Relaxed structures from a DFT study of the reaction GeH4(g) → GeH3* + H* (dissociative adsorption) at two neighbouring rebonded atoms at a step's foot (bare Si and bare Si) on otherwise H-covered Si(001)-2×1 with rebonded SB steps

They can include metastable forms and reference structures, such as a clean host or a free molecule. Learned potentials proposed many of the starting structures, and made any amorphous part.

A slab (GeH94Si204), relaxed in r2SCAN+rVV10 with the first 128 atoms held:
299
Lattice="15.3748 0 0 0 30.7495 0 0 0 25" pbc="T T F"
H 1.922 0.789 6
H 5.766 0.789 6
H 9.609 0.789 6
H 13.453 0.789 6
H 1.922 3.055 6
H 5.766 3.055 6
H 9.609 3.055 6
H 13.453 3.055 6
H 1.922 4.633 6
H 5.766 4.633 6
H 9.609 4.633 6
H 13.453 4.633 6
H 1.922 6.899 6
H 5.766 6.899 6
H 9.609 6.899 6
H 13.453 6.899 6
H 1.922 8.476 6
H 5.766 8.476 6
H 9.609 8.476 6
H 13.453 8.476 6
H 1.922 10.742 6
H 5.766 10.742 6
H 9.609 10.742 6
H 13.453 10.742 6
H 1.922 12.32 6
H 5.766 12.32 6
H 9.609 12.32 6
H 13.453 12.32 6
H 1.922 14.586 6
H 5.766 14.586 6
H 9.609 14.586 6
H 13.453 14.586 6
H 1.922 16.164 6
H 5.766 16.164 6
H 9.609 16.164 6
H 13.453 16.164 6
H 1.922 18.43 6
H 5.766 18.43 6
H 9.609 18.43 6
H 13.453 18.43 6
H 1.922 20.007 6
H 5.766 20.007 6
H 9.609 20.007 6
H 13.453 20.007 6
H 1.922 22.273 6
H 5.766 22.273 6
H 9.609 22.273 6
H 13.453 22.273 6
H 1.922 23.851 6
H 5.766 23.851 6
H 9.609 23.851 6
H 13.453 23.851 6
H 1.922 26.117 6
H 5.766 26.117 6
H 9.609 26.117 6
H 13.453 26.117 6
H 1.922 27.695 6
H 5.766 27.695 6
H 9.609 27.695 6
H 13.453 27.695 6
H 1.922 29.961 6
H 5.766 29.961 6
H 9.609 29.961 6
H 13.453 29.961 6
Si 1.922 1.922 6.968
Si 5.766 1.922 6.968
Si 9.609 1.922 6.968
Si 13.453 1.922 6.968
Si 1.922 5.766 6.968
Si 5.766 5.766 6.968
Si 9.609 5.766 6.968
Si 13.453 5.766 6.968
Si 1.922 9.609 6.968
Si 5.766 9.609 6.968
Si 9.609 9.609 6.968
Si 13.453 9.609 6.968
Si 1.922 13.453 6.968
Si 5.766 13.453 6.968
Si 9.609 13.453 6.968
Si 13.453 13.453 6.968
Si 1.922 17.297 6.968
Si 5.766 17.297 6.968
Si 9.609 17.297 6.968
Si 13.453 17.297 6.968
Si 1.922 21.14 6.968
Si 5.766 21.14 6.968
Si 9.609 21.14 6.968
Si 13.453 21.14 6.968
Si 1.922 24.984 6.968
Si 5.766 24.984 6.968
Si 9.609 24.984 6.968
Si 13.453 24.984 6.968
Si 1.922 28.828 6.968
Si 5.766 28.828 6.968
Si 9.609 28.828 6.968
Si 13.453 28.828 6.968
Si 0 1.922 8.327
Si 3.844 1.922 8.327
Si 7.687 1.922 8.327
Si 11.531 1.922 8.327
Si 0 5.766 8.327
Si 3.844 5.766 8.327
Si 7.687 5.766 8.327
Si 11.531 5.766 8.327
Si 0 9.609 8.327
Si 3.844 9.609 8.327
Si 7.687 9.609 8.327
Si 11.531 9.609 8.327
Si 0 13.453 8.327
Si 3.844 13.453 8.327
Si 7.687 13.453 8.327
Si 11.531 13.453 8.327
Si 0 17.297 8.327
Si 3.844 17.297 8.327
Si 7.687 17.297 8.327
Si 11.531 17.297 8.327
Si 0 21.14 8.327
Si 3.844 21.14 8.327
Si 7.687 21.14 8.327
Si 11.531 21.14 8.327
Si 0 24.984 8.327
Si 3.844 24.984 8.327
Si 7.687 24.984 8.327
Si 11.531 24.984 8.327
Si 0 28.828 8.327
Si 3.844 28.828 8.327
Si 7.687 28.828 8.327
Si 11.531 28.828 8.327
Si 0.002 3.844 9.63
Si 3.846 3.844 9.629
Si 7.687 3.844 9.63
Si 11.53 3.844 9.63
Si 3.875 11.526 9.62
Si 7.653 11.528 9.614
Si 11.54 11.529 9.612
Si 15.361 11.523 9.619
Si 3.863 26.911 9.615
Si 7.668 26.911 9.615
Si 11.551 26.911 9.616
Si 15.355 26.91 9.616
Si 3.873 15.379 9.669
Si 7.658 15.381 9.669
Si 11.553 15.38 9.668
Si 15.355 15.381 9.669
Si 3.877 19.219 9.71
Si 7.653 19.219 9.71
Si 11.563 19.218 9.711
Si 15.342 19.218 9.711
Si 3.868 23.057 9.668
Si 7.662 23.057 9.668
Si 11.556 23.056 9.669
Si 15.35 23.056 9.669
Si 0.008 7.716 9.79
Si 3.857 7.721 9.8
Si 7.675 7.714 9.792
Si 11.525 7.717 9.79
Si -0.001 30.719 9.794
Si 3.846 30.719 9.794
Si 7.685 30.719 9.794
Si 11.533 30.719 9.795
Si 1.924 3.844 10.944
Si 5.766 3.848 10.947
Si 9.608 3.846 10.945
Si 13.454 3.839 10.942
Si 1.93 11.494 10.87
Si 9.599 11.507 10.862
Si 1.922 26.939 10.869
Si 9.609 26.94 10.869
Si 5.769 11.561 10.98
Si 13.443 11.584 10.954
Si 1.926 15.378 10.954
Si 9.606 15.386 10.952
Si 1.922 19.217 11.006
Si 9.608 19.22 11.005
Si 1.922 23.055 10.953
Si 9.609 23.057 10.952
Si 5.765 26.857 10.958
Si 13.453 26.856 10.958
Si 5.767 15.414 11.081
Si 13.453 15.435 11.067
Si 5.765 23.009 11.072
Si 13.453 23.009 11.073
Si 1.927 7.759 11.234
Si 9.601 7.763 11.223
Si 13.453 7.756 11.224
Si 5.764 19.216 11.173
Si 13.452 19.219 11.174
Si 1.923 30.679 11.234
Si 5.766 30.66 11.246
Si 9.608 30.679 11.233
Si 13.454 30.657 11.244
Si 5.77 7.807 11.265
Si 1.936 13.391 12.163
Si 9.57 13.4 12.16
Si 1.922 25.043 12.161
Si 9.609 25.044 12.161
Si 5.788 13.457 12.349
Si 13.468 13.477 12.334
Si 1.924 17.267 12.304
Si 9.602 17.272 12.303
Si 1.922 21.167 12.304
Si 9.608 21.169 12.303
Si 5.765 24.966 12.337
Si 13.453 24.966 12.338
Si 1.925 2.01 12.428
Si 5.766 2.006 12.426
Si 9.607 2.01 12.427
Si 13.455 2 12.426
Si 1.926 5.679 12.428
Si 5.767 5.696 12.421
Si 9.605 5.685 12.427
Si 13.457 5.677 12.426
Si 1.94 9.848 12.529
Si 9.448 9.847 12.504
Si 13.483 9.845 12.545
Si 1.922 28.588 12.525
Si 9.609 28.588 12.525
Si 5.859 9.896 12.609
Si 5.766 17.269 12.552
Si 13.454 17.273 12.558
Si 5.765 21.164 12.554
Si 13.453 21.165 12.556
Si 5.765 28.558 12.559
Si 13.453 28.556 12.559
Si 11.442 10.704 13.419
Si 11.46 13.204 13.533
Si 0.001 2.636 13.641
Si 3.847 2.641 13.642
Si 7.686 2.641 13.642
Si 11.532 2.633 13.637
Si 0.004 5.047 13.641
Si 11.531 5.043 13.632
Si 3.851 5.052 13.64
Si 7.682 5.053 13.641
Si 0.073 13.14 13.567
Si 3.796 13.121 13.568
Si 7.752 13.064 13.602
Si 0.063 25.303 13.567
Si 3.781 25.303 13.567
Si 7.749 25.304 13.567
Si 11.468 25.304 13.567
Si 0.037 10.645 13.736
Si 3.856 10.616 13.735
Si 0.024 27.801 13.736
Si 3.82 27.801 13.736
Si 7.711 27.802 13.736
Si 11.507 27.802 13.736
Si 0.118 17.181 13.804
Si 3.731 17.178 13.803
Si 7.798 17.177 13.805
Si 11.411 17.191 13.8
Si 0.116 21.256 13.804
Si 3.728 21.255 13.803
Si 7.801 21.257 13.803
Si 11.414 21.258 13.803
Si 7.728 10.515 14.064
Si 8.368 15.049 14.882
Si 0.721 15.071 14.903
Si 3.142 15.059 14.896
Si 10.787 15.094 14.909
Si 0.712 23.369 14.9
Si 3.133 23.369 14.9
Si 8.397 23.37 14.899
Si 10.818 23.371 14.9
H -0.001 2.112 15.04
H 3.845 2.114 15.039
H 7.689 2.114 15.04
H 11.532 2.117 15.039
H 3.845 5.577 15.038
H 7.691 5.579 15.04
H 11.54 5.556 15.038
H 15.372 5.575 15.039
Si 0.717 19.219 14.981
Si 3.131 19.216 14.979
Si 8.396 19.218 14.978
Si 10.811 19.224 14.981
H 10.195 7.97 15.13
H 0.02 10.144 15.143
H 11.243 10.255 15.138
H 0.039 28.293 15.146
H 3.804 28.293 15.146
H 7.727 28.294 15.146
H 11.492 28.294 15.146
H 3.798 10.142 15.15
Ge 10.994 8.912 16.004
H 12.411 8.433 16.265
H 0.232 15.066 16.315
H 3.619 15.069 16.312
H 7.908 15.076 16.305
H 11.301 15.065 16.311
H 0.228 23.369 16.314
H 3.616 23.369 16.313
H 7.914 23.37 16.313
H 11.302 23.37 16.314
H 0.222 19.218 16.39
H 3.623 19.218 16.39
H 7.906 19.222 16.389
H 11.307 19.221 16.39
H 10.279 9.38 17.255

A slab (GeH94Si204), relaxed in r2SCAN+rVV10 with the first 128 atoms held:
299
Lattice="15.3748 0 0 0 30.7495 0 0 0 25" pbc="T T F"
H 1.922 0.789 6
H 5.766 0.789 6
H 9.609 0.789 6
H 13.453 0.789 6
H 1.922 3.055 6
H 5.766 3.055 6
H 9.609 3.055 6
H 13.453 3.055 6
H 1.922 4.633 6
H 5.766 4.633 6
H 9.609 4.633 6
H 13.453 4.633 6
H 1.922 6.899 6
H 5.766 6.899 6
H 9.609 6.899 6
H 13.453 6.899 6
H 1.922 8.476 6
H 5.766 8.476 6
H 9.609 8.476 6
H 13.453 8.476 6
H 1.922 10.742 6
H 5.766 10.742 6
H 9.609 10.742 6
H 13.453 10.742 6
H 1.922 12.32 6
H 5.766 12.32 6
H 9.609 12.32 6
H 13.453 12.32 6
H 1.922 14.586 6
H 5.766 14.586 6
H 9.609 14.586 6
H 13.453 14.586 6
H 1.922 16.164 6
H 5.766 16.164 6
H 9.609 16.164 6
H 13.453 16.164 6
H 1.922 18.43 6
H 5.766 18.43 6
H 9.609 18.43 6
H 13.453 18.43 6
H 1.922 20.007 6
H 5.766 20.007 6
H 9.609 20.007 6
H 13.453 20.007 6
H 1.922 22.273 6
H 5.766 22.273 6
H 9.609 22.273 6
H 13.453 22.273 6
H 1.922 23.851 6
H 5.766 23.851 6
H 9.609 23.851 6
H 13.453 23.851 6
H 1.922 26.117 6
H 5.766 26.117 6
H 9.609 26.117 6
H 13.453 26.117 6
H 1.922 27.695 6
H 5.766 27.695 6
H 9.609 27.695 6
H 13.453 27.695 6
H 1.922 29.961 6
H 5.766 29.961 6
H 9.609 29.961 6
H 13.453 29.961 6
Si 1.922 1.922 6.968
Si 5.766 1.922 6.968
Si 9.609 1.922 6.968
Si 13.453 1.922 6.968
Si 1.922 5.766 6.968
Si 5.766 5.766 6.968
Si 9.609 5.766 6.968
Si 13.453 5.766 6.968
Si 1.922 9.609 6.968
Si 5.766 9.609 6.968
Si 9.609 9.609 6.968
Si 13.453 9.609 6.968
Si 1.922 13.453 6.968
Si 5.766 13.453 6.968
Si 9.609 13.453 6.968
Si 13.453 13.453 6.968
Si 1.922 17.297 6.968
Si 5.766 17.297 6.968
Si 9.609 17.297 6.968
Si 13.453 17.297 6.968
Si 1.922 21.14 6.968
Si 5.766 21.14 6.968
Si 9.609 21.14 6.968
Si 13.453 21.14 6.968
Si 1.922 24.984 6.968
Si 5.766 24.984 6.968
Si 9.609 24.984 6.968
Si 13.453 24.984 6.968
Si 1.922 28.828 6.968
Si 5.766 28.828 6.968
Si 9.609 28.828 6.968
Si 13.453 28.828 6.968
Si 0 1.922 8.327
Si 3.844 1.922 8.327
Si 7.687 1.922 8.327
Si 11.531 1.922 8.327
Si 0 5.766 8.327
Si 3.844 5.766 8.327
Si 7.687 5.766 8.327
Si 11.531 5.766 8.327
Si 0 9.609 8.327
Si 3.844 9.609 8.327
Si 7.687 9.609 8.327
Si 11.531 9.609 8.327
Si 0 13.453 8.327
Si 3.844 13.453 8.327
Si 7.687 13.453 8.327
Si 11.531 13.453 8.327
Si 0 17.297 8.327
Si 3.844 17.297 8.327
Si 7.687 17.297 8.327
Si 11.531 17.297 8.327
Si 0 21.14 8.327
Si 3.844 21.14 8.327
Si 7.687 21.14 8.327
Si 11.531 21.14 8.327
Si 0 24.984 8.327
Si 3.844 24.984 8.327
Si 7.687 24.984 8.327
Si 11.531 24.984 8.327
Si 0 28.828 8.327
Si 3.844 28.828 8.327
Si 7.687 28.828 8.327
Si 11.531 28.828 8.327
Si -0.001 3.844 9.629
Si 3.842 3.844 9.63
Si 7.689 3.844 9.63
Si 11.532 3.844 9.629
Si 3.855 11.523 9.618
Si 7.678 11.528 9.613
Si 11.563 11.526 9.617
Si 15.343 11.526 9.62
Si 3.863 26.911 9.616
Si 7.668 26.911 9.616
Si 11.551 26.911 9.615
Si 15.355 26.911 9.615
Si 3.862 15.382 9.667
Si 7.665 15.38 9.667
Si 11.561 15.382 9.668
Si 15.344 15.379 9.669
Si 3.876 19.218 9.711
Si 7.655 19.218 9.711
Si 11.565 19.219 9.71
Si 15.341 19.218 9.71
Si 3.868 23.056 9.669
Si 7.663 23.056 9.669
Si 11.556 23.057 9.668
Si 15.35 23.056 9.668
Si 3.838 7.716 9.791
Si 7.694 7.718 9.792
Si 11.544 7.715 9.792
Si 15.363 7.72 9.8
Si 3.846 30.719 9.795
Si 7.686 30.719 9.795
Si 11.533 30.719 9.794
Si 15.373 30.719 9.794
Si 1.92 3.844 10.944
Si 5.766 3.84 10.942
Si 9.611 3.845 10.944
Si 13.453 3.848 10.946
Si 1.913 11.495 10.87
Si 9.617 11.505 10.87
Si 9.614 15.387 10.948
Si 1.922 26.94 10.869
Si 9.609 26.94 10.869
Si 5.774 11.586 10.953
Si 13.448 11.561 10.98
Si 1.917 15.379 10.953
Si 1.921 19.218 11.006
Si 9.61 19.22 11.006
Si 1.922 23.056 10.953
Si 9.609 23.057 10.953
Si 5.766 26.857 10.958
Si 13.453 26.857 10.958
Si 5.762 15.438 11.063
Si 13.451 15.413 11.081
Si 5.766 23.009 11.073
Si 13.453 23.008 11.073
Si 1.918 7.759 11.234
Si 5.766 7.757 11.227
Si 9.62 7.76 11.225
Si 5.766 19.22 11.174
Si 13.453 19.216 11.174
Si 1.921 30.679 11.234
Si 5.766 30.659 11.245
Si 9.61 30.68 11.234
Si 13.453 30.66 11.245
Si 13.45 7.804 11.264
Si 1.907 13.392 12.163
Si 9.649 13.405 12.157
Si 1.922 25.043 12.161
Si 9.609 25.044 12.161
Si 5.748 13.482 12.327
Si 1.919 17.268 12.303
Si 9.615 17.271 12.303
Si 1.921 21.167 12.304
Si 9.61 21.169 12.304
Si 5.766 24.967 12.338
Si 13.453 24.966 12.337
Si 1.92 2.01 12.428
Si 5.766 2.003 12.428
Si 9.611 2.011 12.428
Si 13.453 2.005 12.425
Si 1.919 5.678 12.428
Si 5.764 5.677 12.427
Si 9.616 5.682 12.425
Si 13.452 5.694 12.421
Si 13.429 13.457 12.351
Si 1.905 9.848 12.528
Si 5.732 9.849 12.549
Si 9.777 9.839 12.518
Si 1.922 28.588 12.525
Si 9.609 28.589 12.525
Si 13.366 9.893 12.607
Si 5.763 17.274 12.557
Si 13.451 17.268 12.553
Si 5.765 21.165 12.556
Si 13.453 21.163 12.554
Si 5.766 28.557 12.56
Si 13.453 28.558 12.559
Si 7.777 10.706 13.42
Si 7.754 13.196 13.518
Si 3.844 2.637 13.641
Si 7.688 2.641 13.64
Si 11.534 2.641 13.642
Si 15.372 2.641 13.641
Si 3.842 5.048 13.641
Si 7.691 5.052 13.636
Si 11.537 5.052 13.641
Si 15.369 5.052 13.64
Si 0.048 13.121 13.569
Si 3.772 13.143 13.566
Si 11.464 13.065 13.603
Si 0.062 25.303 13.567
Si 3.781 25.303 13.567
Si 7.75 25.303 13.567
Si 11.469 25.304 13.567
Si 3.805 10.649 13.738
Si 15.365 10.616 13.735
Si 0.023 27.802 13.736
Si 3.82 27.802 13.736
Si 7.711 27.802 13.736
Si 11.508 27.802 13.736
Si 0.112 17.178 13.803
Si 3.725 17.182 13.803
Si 7.805 17.187 13.8
Si 11.418 17.176 13.806
Si 0.115 21.255 13.803
Si 3.727 21.256 13.804
Si 7.803 21.257 13.803
Si 11.416 21.256 13.804
Si 11.501 10.513 14.061
Si 10.846 15.046 14.882
Si 0.702 15.06 14.896
Si 3.123 15.072 14.902
Si 8.426 15.083 14.903
Si 0.711 23.369 14.9
Si 3.131 23.37 14.9
Si 8.4 23.37 14.9
Si 10.82 23.37 14.9
H -0.001 2.114 15.039
H 3.844 2.113 15.04
H 7.688 2.119 15.04
H 11.532 2.113 15.039
H -0.001 5.576 15.038
H 3.846 5.575 15.038
H 7.688 5.581 15.034
H 11.531 5.577 15.039
Si 0.712 19.216 14.979
Si 3.127 19.219 14.98
Si 8.406 19.221 14.981
Si 10.82 19.217 14.978
H 3.82 10.148 15.145
H 8.066 10.095 15.073
H 0.04 28.293 15.146
H 3.804 28.293 15.146
H 7.727 28.293 15.146
H 11.492 28.293 15.146
H 0.048 10.142 15.151
H 7.915 15.045 16.308
H 0.226 15.069 16.313
H 3.613 15.067 16.314
H 11.301 15.073 16.307
H 0.227 23.369 16.313
H 3.615 23.369 16.314
H 7.916 23.369 16.314
H 11.304 23.37 16.313
H 9.283 11.858 16.399
H 0.22 19.218 16.39
H 3.621 19.218 16.39
H 7.91 19.218 16.39
H 11.31 19.22 16.39
Ge 8.267 10.746 16.54
H 6.874 11.25 16.874
H 8.71 9.588 17.413

A slab (GeH94Si204), relaxed in r2SCAN+rVV10 with the first 128 atoms held:
299
Lattice="15.3748 0 0 0 30.7495 0 0 0 25" pbc="T T F"
H 1.922 0.789 6
H 5.766 0.789 6
H 9.609 0.789 6
H 13.453 0.789 6
H 1.922 3.055 6
H 5.766 3.055 6
H 9.609 3.055 6
H 13.453 3.055 6
H 1.922 4.633 6
H 5.766 4.633 6
H 9.609 4.633 6
H 13.453 4.633 6
H 1.922 6.899 6
H 5.766 6.899 6
H 9.609 6.899 6
H 13.453 6.899 6
H 1.922 8.476 6
H 5.766 8.476 6
H 9.609 8.476 6
H 13.453 8.476 6
H 1.922 10.742 6
H 5.766 10.742 6
H 9.609 10.742 6
H 13.453 10.742 6
H 1.922 12.32 6
H 5.766 12.32 6
H 9.609 12.32 6
H 13.453 12.32 6
H 1.922 14.586 6
H 5.766 14.586 6
H 9.609 14.586 6
H 13.453 14.586 6
H 1.922 16.164 6
H 5.766 16.164 6
H 9.609 16.164 6
H 13.453 16.164 6
H 1.922 18.43 6
H 5.766 18.43 6
H 9.609 18.43 6
H 13.453 18.43 6
H 1.922 20.007 6
H 5.766 20.007 6
H 9.609 20.007 6
H 13.453 20.007 6
H 1.922 22.273 6
H 5.766 22.273 6
H 9.609 22.273 6
H 13.453 22.273 6
H 1.922 23.851 6
H 5.766 23.851 6
H 9.609 23.851 6
H 13.453 23.851 6
H 1.922 26.117 6
H 5.766 26.117 6
H 9.609 26.117 6
H 13.453 26.117 6
H 1.922 27.695 6
H 5.766 27.695 6
H 9.609 27.695 6
H 13.453 27.695 6
H 1.922 29.961 6
H 5.766 29.961 6
H 9.609 29.961 6
H 13.453 29.961 6
Si 1.922 1.922 6.968
Si 5.766 1.922 6.968
Si 9.609 1.922 6.968
Si 13.453 1.922 6.968
Si 1.922 5.766 6.968
Si 5.766 5.766 6.968
Si 9.609 5.766 6.968
Si 13.453 5.766 6.968
Si 1.922 9.609 6.968
Si 5.766 9.609 6.968
Si 9.609 9.609 6.968
Si 13.453 9.609 6.968
Si 1.922 13.453 6.968
Si 5.766 13.453 6.968
Si 9.609 13.453 6.968
Si 13.453 13.453 6.968
Si 1.922 17.297 6.968
Si 5.766 17.297 6.968
Si 9.609 17.297 6.968
Si 13.453 17.297 6.968
Si 1.922 21.14 6.968
Si 5.766 21.14 6.968
Si 9.609 21.14 6.968
Si 13.453 21.14 6.968
Si 1.922 24.984 6.968
Si 5.766 24.984 6.968
Si 9.609 24.984 6.968
Si 13.453 24.984 6.968
Si 1.922 28.828 6.968
Si 5.766 28.828 6.968
Si 9.609 28.828 6.968
Si 13.453 28.828 6.968
Si 0 1.922 8.327
Si 3.844 1.922 8.327
Si 7.687 1.922 8.327
Si 11.531 1.922 8.327
Si 0 5.766 8.327
Si 3.844 5.766 8.327
Si 7.687 5.766 8.327
Si 11.531 5.766 8.327
Si 0 9.609 8.327
Si 3.844 9.609 8.327
Si 7.687 9.609 8.327
Si 11.531 9.609 8.327
Si 0 13.453 8.327
Si 3.844 13.453 8.327
Si 7.687 13.453 8.327
Si 11.531 13.453 8.327
Si 0 17.297 8.327
Si 3.844 17.297 8.327
Si 7.687 17.297 8.327
Si 11.531 17.297 8.327
Si 0 21.14 8.327
Si 3.844 21.14 8.327
Si 7.687 21.14 8.327
Si 11.531 21.14 8.327
Si 0 24.984 8.327
Si 3.844 24.984 8.327
Si 7.687 24.984 8.327
Si 11.531 24.984 8.327
Si 0 28.828 8.327
Si 3.844 28.828 8.327
Si 7.687 28.828 8.327
Si 11.531 28.828 8.327
Si 0 3.844 9.63
Si 3.844 3.844 9.63
Si 7.688 3.844 9.63
Si 11.531 3.844 9.63
Si 3.863 11.526 9.615
Si 7.667 11.527 9.615
Si 11.551 11.526 9.616
Si 15.356 11.527 9.614
Si 3.863 26.91 9.616
Si 7.668 26.911 9.616
Si 11.551 26.911 9.616
Si 15.355 26.911 9.616
Si 3.869 15.38 9.669
Si 7.662 15.38 9.668
Si 11.556 15.38 9.669
Si 15.35 15.38 9.668
Si 3.877 19.218 9.711
Si 7.654 19.218 9.711
Si 11.564 19.218 9.711
Si 15.342 19.218 9.711
Si 3.869 23.056 9.669
Si 7.662 23.056 9.669
Si 11.556 23.056 9.669
Si 15.35 23.056 9.669
Si 3.846 7.718 9.794
Si 7.686 7.718 9.795
Si 11.533 7.718 9.794
Si 15.373 7.718 9.795
Si 3.846 30.719 9.795
Si 7.685 30.719 9.794
Si 11.533 30.719 9.794
Si 15.373 30.719 9.794
Si 1.922 3.844 10.944
Si 5.766 3.844 10.944
Si 9.609 3.844 10.945
Si 13.453 3.844 10.945
Si 1.922 11.497 10.869
Si 9.608 11.497 10.867
Si 1.922 26.94 10.869
Si 9.609 26.94 10.869
Si 5.765 11.58 10.957
Si 13.454 11.581 10.955
Si 1.922 15.38 10.953
Si 9.609 15.381 10.952
Si 1.922 19.218 11.006
Si 9.609 19.218 11.006
Si 1.922 23.056 10.953
Si 9.609 23.056 10.953
Si 5.766 26.857 10.958
Si 13.453 26.857 10.958
Si 5.766 15.427 11.073
Si 13.454 15.428 11.073
Si 5.766 23.009 11.073
Si 13.453 23.009 11.073
Si 1.922 7.757 11.234
Si 5.766 7.777 11.245
Si 9.61 7.757 11.235
Si 13.452 7.777 11.245
Si 5.766 19.218 11.174
Si 13.453 19.218 11.174
Si 1.922 30.679 11.234
Si 5.766 30.659 11.245
Si 9.609 30.679 11.234
Si 13.453 30.659 11.245
Si 1.921 13.393 12.162
Si 9.606 13.393 12.16
Si 1.922 25.043 12.161
Si 9.609 25.043 12.161
Si 5.765 13.47 12.339
Si 13.455 13.47 12.337
Si 1.922 17.269 12.304
Si 9.609 17.269 12.304
Si 1.922 21.167 12.304
Si 9.609 21.167 12.304
Si 5.766 24.966 12.338
Si 13.453 24.966 12.338
Si 1.922 2.01 12.429
Si 5.766 2.004 12.426
Si 9.609 2.009 12.428
Si 13.453 2.003 12.426
Si 1.922 5.678 12.428
Si 5.766 5.684 12.426
Si 9.61 5.678 12.43
Si 13.452 5.684 12.428
Si 1.921 9.848 12.524
Si 9.611 9.85 12.523
Si 1.922 28.588 12.525
Si 9.609 28.588 12.525
Si 5.765 9.879 12.558
Si 13.451 9.88 12.554
Si 5.766 17.272 12.556
Si 13.453 17.272 12.556
Si 5.766 21.164 12.556
Si 13.453 21.164 12.556
Si 5.766 28.557 12.559
Si 13.453 28.557 12.559
Si 3.845 2.638 13.642
Si 7.686 2.638 13.642
Si 11.533 2.636 13.641
Si 15.373 2.638 13.642
Si 3.845 5.049 13.641
Si 7.686 5.05 13.642
Si 11.533 5.047 13.643
Si 15.373 5.05 13.642
Si 0.062 13.132 13.569
Si 3.781 13.133 13.567
Si 7.749 13.132 13.569
Si 11.469 13.135 13.561
Si 0.063 25.303 13.567
Si 3.781 25.303 13.567
Si 7.75 25.303 13.567
Si 11.469 25.303 13.567
Si 0.022 10.632 13.736
Si 3.82 10.634 13.736
Si 7.711 10.632 13.736
Si 11.508 10.633 13.743
Si 0.024 27.802 13.736
Si 3.82 27.802 13.736
Si 7.711 27.802 13.736
Si 11.507 27.802 13.736
Si 0.116 17.18 13.804
Si 3.728 17.18 13.804
Si 7.803 17.18 13.804
Si 11.416 17.18 13.804
Si 0.116 21.256 13.804
Si 3.728 21.256 13.804
Si 7.803 21.256 13.804
Si 11.415 21.256 13.804
Si 0.712 15.067 14.901
Si 3.132 15.067 14.901
Si 8.4 15.066 14.901
Si 10.82 15.066 14.9
Si 0.712 23.369 14.9
Si 3.132 23.369 14.9
Si 8.399 23.369 14.9
Si 10.819 23.369 14.9
H -0.001 2.112 15.039
H 3.845 2.112 15.039
H 7.687 2.112 15.039
H 11.532 2.11 15.038
H -0.001 5.576 15.04
H 3.844 5.575 15.039
H 7.686 5.576 15.04
H 11.532 5.567 15.043
Si 0.715 19.218 14.98
Si 3.129 19.218 14.98
Si 8.402 19.218 14.98
Si 10.817 19.218 14.98
H 0.043 10.139 15.144
H 3.804 10.142 15.145
H 7.721 10.138 15.144
H 0.039 28.293 15.146
H 3.804 28.293 15.146
H 7.727 28.293 15.146
H 11.492 28.293 15.146
H 11.516 8.299 15.981
Ge 11.508 9.827 15.974
H 0.227 15.068 16.314
H 3.617 15.067 16.314
H 7.916 15.067 16.314
H 11.306 15.065 16.312
H 0.227 23.369 16.313
H 3.617 23.369 16.313
H 7.914 23.369 16.313
H 11.304 23.369 16.313
H 0.221 19.218 16.39
H 3.623 19.218 16.39
H 7.909 19.218 16.39
H 11.31 19.218 16.39
H 10.272 10.308 16.73
H 12.747 10.319 16.719
